Relaxed structures from a DFT study of Au on Pt's site at the intrinsic stacking fault on (111) in Pt (Fm-3m)

They can include metastable forms and reference structures, such as a clean host or a free molecule. Learned potentials proposed many of the starting structures, and made any amorphous part.

A guest at one site (AuPt131), relaxed in r2SCAN:
132
Lattice="8.3613 -4.8274 0 0 9.6548 0 0 0 25.1164" pbc="T T T"
Pt 5.574 -3.219 2.235
Pt 1.394 -0.804 2.236
Pt 4.181 -0.805 2.237
Pt 6.968 -0.805 2.235
Pt 0 1.609 2.236
Pt 2.787 1.609 2.236
Pt 5.574 1.609 2.235
Pt 1.394 4.023 2.237
Pt 4.18 4.023 2.235
Pt 6.967 4.023 2.237
Pt 0 6.437 2.235
Pt 2.787 6.437 2.235
Pt 6.969 -4.022 4.512
Pt 2.786 -1.609 4.512
Pt 5.57 -1.607 4.51
Pt 1.394 0.805 4.515
Pt 4.18 0.806 4.512
Pt 6.968 0.805 4.512
Pt -0.001 3.217 4.512
Pt 2.788 3.217 4.512
Pt 5.578 3.22 4.51
Pt 1.394 5.628 4.51
Pt 4.181 5.632 4.512
Pt 0.001 8.046 4.512
Pt 6.959 -2.409 6.774
Pt 0.001 0 6.787
Pt 2.786 0 6.787
Pt 5.571 0.003 6.785
Pt 8.36 -0.004 6.785
Pt 1.394 2.413 6.787
Pt 4.189 2.418 6.774
Pt 6.972 2.415 6.785
Pt 2.788 4.823 6.785
Pt 5.577 4.83 6.785
Pt 1.394 7.232 6.774
Pt 4.176 7.242 6.785
Pt 5.575 -3.217 9.05
Pt 8.355 -3.215 9.046
Pt 6.967 -0.806 9.05
Pt 2.793 1.613 9.046
Pt 5.573 1.61 9.05
Pt 4.181 4.022 9.05
Pt 0.001 6.437 9.05
Pt 2.786 6.437 9.05
Pt 1.394 8.843 9.046
Pt 4.177 -0.803 9.055
Pt 1.394 4.019 9.055
Pt 6.971 4.025 9.055
Pt 5.573 -1.608 11.352
Pt 8.349 -1.59 11.356
Au 1.394 0.805 11.373
Pt 4.203 0.806 11.356
Pt 6.968 0.805 11.351
Pt 2.799 3.237 11.356
Pt 5.576 3.219 11.352
Pt 8.351 3.198 11.356
Pt 1.394 5.63 11.352
Pt 4.181 5.632 11.351
Pt 6.945 5.633 11.356
Pt 2.797 8.026 11.356
Pt 5.572 -3.217 13.687
Pt 8.346 -3.209 13.706
Pt 4.174 -0.801 13.685
Pt 6.965 -0.803 13.687
Pt 2.802 1.618 13.706
Pt 5.577 1.611 13.687
Pt 1.394 4.015 13.685
Pt 4.183 4.024 13.687
Pt 6.974 4.027 13.685
Pt 0 6.434 13.687
Pt 2.787 6.434 13.687
Pt 1.394 8.833 13.706
Pt 2.792 -1.609 15.993
Pt 5.577 -1.611 15.985
Pt 1.394 0.805 15.988
Pt 4.183 0.801 15.993
Pt 6.968 0.805 15.987
Pt 0.002 3.222 15.993
Pt 2.785 3.222 15.993
Pt 5.571 3.216 15.985
Pt 8.357 3.218 15.993
Pt 1.394 5.636 15.985
Pt 4.181 5.632 15.987
Pt 6.966 5.628 15.993
Pt 4.183 -2.414 18.254
Pt 6.969 -2.414 18.255
Pt 0 0 18.257
Pt 2.787 0 18.257
Pt 5.576 -0.002 18.254
Pt 1.394 2.413 18.257
Pt 4.179 2.413 18.255
Pt 6.966 2.413 18.254
Pt 0.001 4.829 18.254
Pt 2.786 4.829 18.254
Pt 5.573 4.826 18.254
Pt 1.394 7.242 18.255
Pt 5.574 -3.219 20.525
Pt 1.394 -0.805 20.527
Pt 4.181 -0.805 20.526
Pt 6.968 -0.805 20.525
Pt 0 1.609 20.527
Pt 2.787 1.609 20.527
Pt 5.574 1.609 20.525
Pt 1.394 4.023 20.526
Pt 4.18 4.023 20.525
Pt 6.967 4.023 20.526
Pt 0 6.437 20.525
Pt 2.787 6.437 20.525
Pt 6.968 -4.023 22.802
Pt 2.787 -1.609 22.802
Pt 5.575 -1.609 22.802
Pt 1.394 0.805 22.803
Pt 4.181 0.804 22.802
Pt 6.968 0.805 22.801
Pt 0 3.218 22.802
Pt 2.787 3.218 22.802
Pt 5.574 3.218 22.802
Pt 1.394 5.632 22.802
Pt 4.181 5.632 22.801
Pt 0 8.046 22.802
Pt 4.181 -2.414 25.077
Pt 6.968 -2.414 25.077
Pt 0 0 25.079
Pt 2.787 0 25.079
Pt 5.574 0 25.077
Pt 1.394 2.414 25.079
Pt 4.18 2.414 25.077
Pt 6.968 2.414 25.077
Pt 0 4.828 25.077
Pt 2.787 4.828 25.077
Pt 5.574 4.827 25.077
Pt 1.394 7.241 25.077

A guest at one site (AuPt131), relaxed in r2SCAN:
132
Lattice="8.3613 -4.8274 0 0 9.6548 0 0 0 25.1164" pbc="T T T"
Pt 5.574 -3.218 2.235
Pt 1.395 -0.804 2.234
Pt 4.179 -0.804 2.234
Pt 6.964 -0.803 2.233
Pt 0.001 1.61 2.234
Pt 2.787 1.609 2.238
Pt 5.573 1.61 2.234
Pt 1.393 4.022 2.234
Pt 4.181 4.022 2.234
Pt 6.971 4.025 2.233
Pt 0 6.437 2.235
Pt 2.787 6.433 2.233
Pt 6.971 -4.019 4.513
Pt 5.569 -1.608 4.513
Pt 8.351 -1.603 4.501
Pt 1.394 0.805 4.514
Pt 4.18 0.805 4.514
Pt 6.964 0.809 4.513
Pt 2.787 3.218 4.514
Pt 5.585 3.224 4.501
Pt 1.392 5.627 4.513
Pt 4.182 5.627 4.513
Pt 0.005 8.047 4.513
Pt 2.787 8.033 4.501
Pt 4.18 -2.414 6.784
Pt 6.968 -2.414 6.784
Pt 0.002 0.001 6.79
Pt 2.787 -0.009 6.774
Pt 5.572 0.001 6.79
Pt 1.386 2.418 6.774
Pt 4.188 2.418 6.774
Pt 6.968 2.414 6.784
Pt 0 4.827 6.784
Pt 2.787 4.825 6.79
Pt 5.574 4.827 6.784
Pt 1.394 7.241 6.784
Pt 5.574 -3.218 9.053
Pt 8.346 -3.219 9.056
Pt 4.189 -0.817 9.056
Pt 6.969 -0.805 9.053
Au 2.787 1.609 9.073
Pt 5.589 1.609 9.056
Pt 1.387 4.036 9.056
Pt 4.188 4.036 9.056
Pt 6.966 4.022 9.053
Pt 0 6.437 9.053
Pt 2.787 6.438 9.053
Pt 1.386 8.838 9.056
Pt 2.787 -1.601 11.354
Pt 5.579 -1.612 11.357
Pt 1.376 0.794 11.378
Pt 4.199 0.794 11.378
Pt 6.973 0.802 11.357
Pt 0.007 3.214 11.354
Pt 2.787 3.239 11.378
Pt 5.567 3.214 11.354
Pt 8.356 3.215 11.357
Pt 1.394 5.638 11.357
Pt 4.181 5.638 11.357
Pt 6.963 5.629 11.357
Pt 5.574 -3.218 13.689
Pt 8.359 -3.214 13.694
Pt 4.178 -0.809 13.694
Pt 6.963 -0.802 13.686
Pt 2.787 1.609 13.687
Pt 5.576 1.614 13.694
Pt 1.389 4.023 13.694
Pt 4.186 4.023 13.694
Pt 6.973 4.026 13.686
Pt 0 6.437 13.689
Pt 2.787 6.431 13.686
Pt 1.396 8.846 13.694
Pt 6.969 -4.021 15.988
Pt 5.572 -1.609 15.988
Pt 8.358 -1.607 15.99
Pt 1.395 0.805 15.988
Pt 4.179 0.805 15.988
Pt 6.966 0.806 15.988
Pt 2.787 3.217 15.988
Pt 5.578 3.22 15.99
Pt 1.393 5.63 15.988
Pt 4.181 5.63 15.988
Pt 0.002 8.046 15.988
Pt 2.787 8.042 15.99
Pt 4.181 -2.414 18.253
Pt 6.968 -2.414 18.253
Pt 0 0 18.253
Pt 2.787 0 18.254
Pt 5.574 0 18.253
Pt 1.393 2.414 18.254
Pt 4.181 2.414 18.254
Pt 6.968 2.414 18.253
Pt 0 4.827 18.253
Pt 2.787 4.827 18.253
Pt 5.574 4.827 18.253
Pt 1.394 7.241 18.253
Pt 5.574 -3.218 20.523
Pt 1.393 -0.804 20.525
Pt 4.181 -0.804 20.525
Pt 6.968 -0.805 20.524
Pt 0 1.609 20.525
Pt 2.787 1.609 20.525
Pt 5.574 1.609 20.525
Pt 1.394 4.023 20.525
Pt 4.18 4.023 20.525
Pt 6.967 4.022 20.524
Pt 0 6.437 20.523
Pt 2.787 6.437 20.524
Pt 6.968 -4.023 22.8
Pt 2.787 -1.609 22.8
Pt 5.575 -1.609 22.8
Pt 1.393 0.804 22.802
Pt 4.181 0.804 22.802
Pt 6.968 0.804 22.8
Pt 0 3.218 22.8
Pt 2.787 3.218 22.802
Pt 5.574 3.218 22.8
Pt 1.394 5.632 22.8
Pt 4.181 5.632 22.8
Pt 0 8.046 22.8
Pt 4.181 -2.413 25.075
Pt 6.968 -2.414 25.075
Pt 2.787 0 25.076
Pt 5.575 -0.001 25.077
Pt 1.394 2.414 25.076
Pt 4.181 2.414 25.076
Pt 6.968 2.413 25.075
Pt 0 4.828 25.075
Pt 2.787 4.829 25.077
Pt 5.574 4.828 25.075
Pt 8.36 4.827 25.077
Pt 1.393 7.241 25.075

A guest at one site (AuPt131), relaxed in r2SCAN:
132
Lattice="8.3613 -4.8274 0 0 9.6548 0 0 0 25.1164" pbc="T T T"
Pt 5.562 -3.211 2.224
Pt 1.393 -0.804 2.233
Pt 4.177 -0.8 2.236
Pt 6.966 -0.81 2.236
Pt 0 1.608 2.233
Pt 2.799 1.616 2.224
Pt 5.58 1.61 2.236
Pt 1.395 4.017 2.236
Pt 4.185 4.027 2.236
Pt 6.968 4.023 2.233
Pt 0 6.423 2.224
Pt 2.781 6.438 2.236
Pt 6.957 -4.017 4.495
Pt 2.784 -1.607 4.517
Pt 5.572 -1.608 4.514
Pt 1.404 0.811 4.495
Pt 4.182 0.806 4.514
Pt 6.968 0.803 4.514
Pt 0 3.214 4.517
Pt 2.789 3.219 4.514
Pt 5.578 3.22 4.517
Pt 1.393 5.63 4.514
Pt 4.179 5.633 4.514
Pt 0 8.033 4.495
Pt 4.18 -2.413 6.79
Pt 6.96 -2.402 6.789
Au 0 0 6.782
Pt 2.801 0.001 6.789
Pt 5.574 0 6.79
Pt 1.401 2.425 6.789
Pt 4.182 2.414 6.79
Pt 6.961 2.401 6.789
Pt 0 4.826 6.79
Pt 2.787 4.827 6.79
Pt 5.56 4.828 6.789
Pt 1.4 7.229 6.789
Pt 5.576 -3.22 9.055
Pt 1.402 -0.809 9.072
Pt 4.181 -0.805 9.06
Pt 6.968 -0.804 9.06
Pt 0 1.619 9.072
Pt 2.785 1.608 9.055
Pt 5.574 1.609 9.06
Pt 1.394 4.023 9.06
Pt 4.18 4.023 9.06
Pt 6.959 4.018 9.072
Pt 0 6.439 9.055
Pt 2.787 6.436 9.06
Pt 6.97 -4.024 11.357
Pt 2.802 -1.618 11.37
Pt 5.583 -1.611 11.359
Pt 1.391 0.803 11.357
Pt 4.175 0.798 11.359
Pt 6.965 0.813 11.359
Pt 0 3.236 11.37
Pt 2.779 3.217 11.359
Pt 5.559 3.21 11.37
Pt 1.396 5.64 11.359
Pt 4.186 5.625 11.359
Pt 0 8.048 11.357
Pt 5.573 -3.217 13.689
Pt 1.393 -0.804 13.686
Pt 4.18 -0.804 13.692
Pt 6.967 -0.805 13.692
Pt 0 1.608 13.686
Pt 2.789 1.61 13.689
Pt 5.575 1.609 13.692
Pt 1.394 4.022 13.692
Pt 4.181 4.023 13.692
Pt 6.969 4.023 13.686
Pt 0 6.435 13.689
Pt 2.786 6.437 13.692
Pt 6.967 -4.023 15.986
Pt 2.785 -1.608 15.987
Pt 5.573 -1.609 15.988
Pt 1.394 0.805 15.986
Pt 4.181 0.805 15.988
Pt 6.968 0.804 15.988
Pt 0 3.216 15.987
Pt 2.788 3.218 15.988
Pt 5.576 3.219 15.987
Pt 1.393 5.631 15.988
Pt 4.18 5.633 15.988
Pt 0 8.045 15.986
Pt 0 0 18.25
Pt 4.181 -2.414 18.252
Pt 6.968 -2.414 18.252
Pt 2.787 0 18.252
Pt 5.574 0 18.252
Pt 1.393 2.413 18.252
Pt 4.181 2.414 18.252
Pt 6.968 2.414 18.252
Pt 0 4.827 18.252
Pt 2.787 4.827 18.252
Pt 5.575 4.827 18.252
Pt 1.393 7.241 18.252
Pt 5.574 -3.218 20.522
Pt 1.393 -0.804 20.523
Pt 4.181 -0.805 20.523
Pt 6.968 -0.805 20.523
Pt 0 1.609 20.523
Pt 2.787 1.609 20.522
Pt 5.574 1.609 20.523
Pt 1.393 4.023 20.523
Pt 4.181 4.023 20.523
Pt 6.968 4.023 20.523
Pt 0 6.436 20.522
Pt 2.787 6.437 20.523
Pt 6.968 -4.023 22.798
Pt 2.788 -1.61 22.8
Pt 5.574 -1.609 22.799
Pt 1.394 0.805 22.798
Pt 4.181 0.804 22.799
Pt 6.967 0.805 22.799
Pt 0 3.219 22.8
Pt 2.787 3.218 22.799
Pt 5.573 3.218 22.8
Pt 1.394 5.632 22.799
Pt 4.181 5.632 22.799
Pt 0 8.046 22.798
Pt 4.177 -2.412 25.073
Pt 6.967 -2.415 25.073
Pt 0 0 25.074
Pt 2.787 0.001 25.073
Pt 5.574 0 25.076
Pt 1.394 2.413 25.073
Pt 4.184 2.416 25.073
Pt 6.969 2.414 25.073
Pt 0 4.823 25.073
Pt 2.787 4.827 25.076
Pt 5.575 4.828 25.073
Pt 1.392 7.241 25.073

A guest at one site (AuPt131), relaxed in r2SCAN:
132
Lattice="8.3613 -4.8274 0 0 9.6548 0 0 0 25.1164" pbc="T T T"
Pt 5.574 -3.218 2.239
Pt 8.346 -3.218 2.239
Pt 4.188 -0.817 2.239
Pt 6.968 -0.804 2.238
Au 2.787 1.609 2.239
Pt 5.589 1.609 2.239
Pt 1.386 4.036 2.239
Pt 4.188 4.036 2.239
Pt 6.968 4.023 2.238
Pt 0 6.437 2.239
Pt 2.787 6.436 2.238
Pt 1.386 8.837 2.239
Pt 2.787 -1.606 4.516
Pt 5.575 -1.61 4.519
Pt 1.384 0.799 4.535
Pt 4.191 0.799 4.535
Pt 6.969 0.804 4.519
Pt 0.003 3.217 4.516
Pt 2.787 3.23 4.535
Pt 5.571 3.217 4.516
Pt 8.36 3.218 4.519
Pt 1.394 5.633 4.519
Pt 4.181 5.633 4.519
Pt 6.967 5.631 4.519
Pt 4.182 -2.408 6.791
Pt 6.972 -2.418 6.791
Pt 2.787 0.001 6.794
Pt 5.586 -0.007 6.803
Pt 1.394 2.413 6.794
Pt 4.18 2.413 6.794
Pt 6.964 2.409 6.791
Pt 0.006 4.826 6.791
Pt 2.787 4.841 6.803
Pt 5.568 4.826 6.791
Pt 8.35 4.821 6.803
Pt 1.392 7.247 6.791
Pt 5.574 -3.218 9.057
Pt 1.393 -0.803 9.06
Pt 4.182 -0.803 9.06
Pt 6.972 -0.807 9.06
Pt 0.001 1.608 9.06
Pt 2.787 1.609 9.06
Pt 5.573 1.608 9.06
Pt 1.395 4.023 9.06
Pt 4.179 4.023 9.06
Pt 6.963 4.02 9.06
Pt 0 6.437 9.057
Pt 2.787 6.442 9.06
Pt 6.968 -4.022 11.357
Pt 5.574 -1.609 11.357
Pt 8.36 -1.608 11.357
Pt 1.393 0.804 11.358
Pt 4.181 0.804 11.358
Pt 6.968 0.805 11.357
Pt 2.787 3.218 11.358
Pt 5.576 3.219 11.357
Pt 1.393 5.631 11.357
Pt 4.181 5.631 11.357
Pt 0.001 8.046 11.357
Pt 2.787 8.044 11.357
Pt 5.574 -3.218 13.686
Pt 1.394 -0.804 13.686
Pt 4.18 -0.804 13.686
Pt 6.968 -0.804 13.686
Pt 0 1.609 13.686
Pt 2.787 1.609 13.686
Pt 5.574 1.609 13.686
Pt 1.394 4.023 13.686
Pt 4.181 4.023 13.686
Pt 6.968 4.023 13.686
Pt 0 6.437 13.686
Pt 2.787 6.436 13.686
Pt 6.968 -4.022 15.983
Pt 2.787 -1.61 15.983
Pt 5.574 -1.609 15.983
Pt 1.394 0.805 15.984
Pt 4.181 0.805 15.984
Pt 6.967 0.805 15.983
Pt -0.001 3.219 15.983
Pt 2.787 3.218 15.984
Pt 5.575 3.219 15.983
Pt 1.393 5.631 15.983
Pt 4.181 5.631 15.983
Pt 0.001 8.046 15.983
Pt 4.181 -2.414 18.248
Pt 6.968 -2.414 18.248
Pt -0.001 0 18.249
Pt 2.787 0 18.248
Pt 5.575 0 18.249
Pt 1.393 2.414 18.248
Pt 4.181 2.414 18.248
Pt 6.968 2.414 18.248
Pt 0 4.828 18.248
Pt 2.787 4.828 18.249
Pt 5.574 4.828 18.248
Pt 1.393 7.241 18.248
Pt 5.574 -3.218 20.521
Pt 1.395 -0.804 20.519
Pt 4.18 -0.804 20.519
Pt 6.965 -0.803 20.519
Pt 0.001 1.61 20.519
Pt 2.787 1.609 20.52
Pt 5.573 1.61 20.519
Pt 1.393 4.022 20.519
Pt 4.181 4.022 20.519
Pt 6.971 4.025 20.519
Pt 0 6.437 20.521
Pt 2.787 6.433 20.519
Pt 6.971 -4.019 22.799
Pt 5.569 -1.608 22.799
Pt 8.351 -1.603 22.787
Pt 1.394 0.805 22.797
Pt 4.18 0.805 22.797
Pt 6.964 0.809 22.799
Pt 2.787 3.218 22.797
Pt 5.585 3.224 22.787
Pt 1.392 5.627 22.799
Pt 4.182 5.627 22.799
Pt 0.005 8.047 22.799
Pt 2.787 8.034 22.787
Pt 6.966 -2.413 25.075
Pt 0.003 0.002 25.079
Pt 2.787 -0.012 25.06
Pt 5.571 0.002 25.079
Pt 8.36 0.001 25.075
Pt 1.384 2.419 25.06
Pt 4.191 2.419 25.06
Pt 6.969 2.415 25.075
Pt 2.787 4.824 25.079
Pt 5.576 4.828 25.075
Pt 1.394 7.24 25.075
Pt 4.181 7.24 25.075

A guest at one site (AuPt131), relaxed in r2SCAN:
132
Lattice="8.3613 -4.8274 0 0 9.6548 0 0 0 25.1164" pbc="T T T"
Pt 5.577 -3.22 2.238
Pt 4.182 -0.805 2.242
Pt 6.968 -0.803 2.242
Pt 2.784 1.607 2.238
Pt 5.573 1.609 2.242
Pt 1.393 4.024 2.242
Pt 4.18 4.022 2.242
Pt 0 6.44 2.238
Pt 2.788 6.436 2.242
Pt 1.403 -0.81 2.257
Pt 0 1.621 2.257
Pt 6.958 4.017 2.257
Pt 6.968 -4.023 4.521
Pt 2.797 -1.615 4.531
Pt 5.579 -1.61 4.519
Pt 1.393 0.804 4.521
Pt 4.177 0.801 4.519
Pt 6.966 0.809 4.519
Pt 0 3.23 4.531
Pt 2.782 3.217 4.519
Pt 5.564 3.212 4.531
Pt 1.395 5.637 4.519
Pt 4.184 5.628 4.519
Pt 0 8.046 4.521
Pt 4.185 -2.416 6.794
Pt 6.969 -2.414 6.794
Pt 0 0 6.793
Pt 2.786 -0.001 6.794
Pt 5.574 0 6.791
Pt 1.392 2.414 6.794
Pt 4.177 2.411 6.794
Pt 6.967 2.415 6.794
Pt 0 4.832 6.794
Pt 2.787 4.827 6.791
Pt 5.575 4.826 6.794
Pt 1.394 7.242 6.794
Pt 5.574 -3.218 9.057
Pt 1.394 -0.805 9.059
Pt 4.181 -0.805 9.058
Pt 6.968 -0.804 9.058
Pt 0 1.61 9.059
Pt 2.787 1.609 9.057
Pt 5.574 1.609 9.058
Pt 1.394 4.023 9.058
Pt 4.18 4.023 9.058
Pt 6.967 4.023 9.059
Pt 0 6.436 9.057
Pt 2.787 6.436 9.058
Pt 6.968 -4.023 11.355
Pt 2.788 -1.61 11.356
Pt 5.575 -1.609 11.356
Pt 1.393 0.804 11.355
Pt 4.18 0.804 11.356
Pt 6.968 0.805 11.356
Pt 0 3.219 11.356
Pt 2.786 3.218 11.356
Pt 5.573 3.218 11.356
Pt 1.394 5.633 11.356
Pt 4.181 5.631 11.356
Pt 0 8.046 11.355
Pt 5.573 -3.218 13.684
Pt 1.393 -0.804 13.685
Pt 4.18 -0.804 13.684
Pt 6.968 -0.805 13.684
Pt 0 1.609 13.685
Pt 2.788 1.61 13.684
Pt 5.575 1.609 13.684
Pt 1.394 4.022 13.684
Pt 4.181 4.023 13.684
Pt 6.968 4.023 13.685
Pt 0 6.436 13.684
Pt 2.786 6.437 13.684
Pt 6.967 -4.023 15.981
Pt 2.787 -1.609 15.983
Pt 5.574 -1.609 15.982
Pt 1.394 0.805 15.981
Pt 4.181 0.805 15.982
Pt 6.968 0.804 15.982
Pt 0 3.219 15.983
Pt 2.787 3.219 15.982
Pt 5.574 3.218 15.983
Pt 1.394 5.632 15.982
Pt 4.18 5.632 15.982
Pt 0 8.045 15.981
Pt 4.177 -2.411 18.246
Pt 6.967 -2.415 18.246
Pt 0 0 18.247
Pt 2.786 0.001 18.246
Pt 5.574 0 18.249
Pt 1.394 2.413 18.246
Pt 4.185 2.416 18.246
Pt 6.969 2.414 18.246
Pt 0 4.823 18.246
Pt 2.787 4.827 18.249
Pt 5.575 4.829 18.246
Pt 1.392 7.241 18.246
Pt 5.564 -3.212 20.509
Pt 1.393 -0.804 20.519
Pt 4.177 -0.801 20.521
Pt 6.966 -0.809 20.521
Pt 0 1.609 20.519
Pt 2.797 1.615 20.509
Pt 5.579 1.61 20.521
Pt 1.395 4.018 20.521
Pt 4.184 4.027 20.521
Pt 6.968 4.023 20.519
Pt 0 6.425 20.509
Pt 2.782 6.438 20.521
Pt 6.958 -4.017 22.783
Pt 2.784 -1.607 22.802
Pt 5.573 -1.609 22.798
Pt 1.403 0.81 22.783
Pt 4.182 0.805 22.798
Pt 6.968 0.803 22.798
Pt 0 3.215 22.802
Pt 2.788 3.219 22.798
Pt 5.577 3.22 22.802
Pt 1.393 5.631 22.798
Pt 4.18 5.633 22.798
Pt 0 8.034 22.783
Pt 4.181 -2.414 25.078
Pt 6.96 -2.401 25.078
Au 0 0 25.078
Pt 2.802 0 25.078
Pt 5.574 0 25.078
Pt 1.401 2.427 25.078
Pt 4.181 2.414 25.078
Pt 6.96 2.401 25.078
Pt 0 4.827 25.078
Pt 2.787 4.827 25.078
Pt 5.559 4.827 25.078
Pt 1.401 7.228 25.078
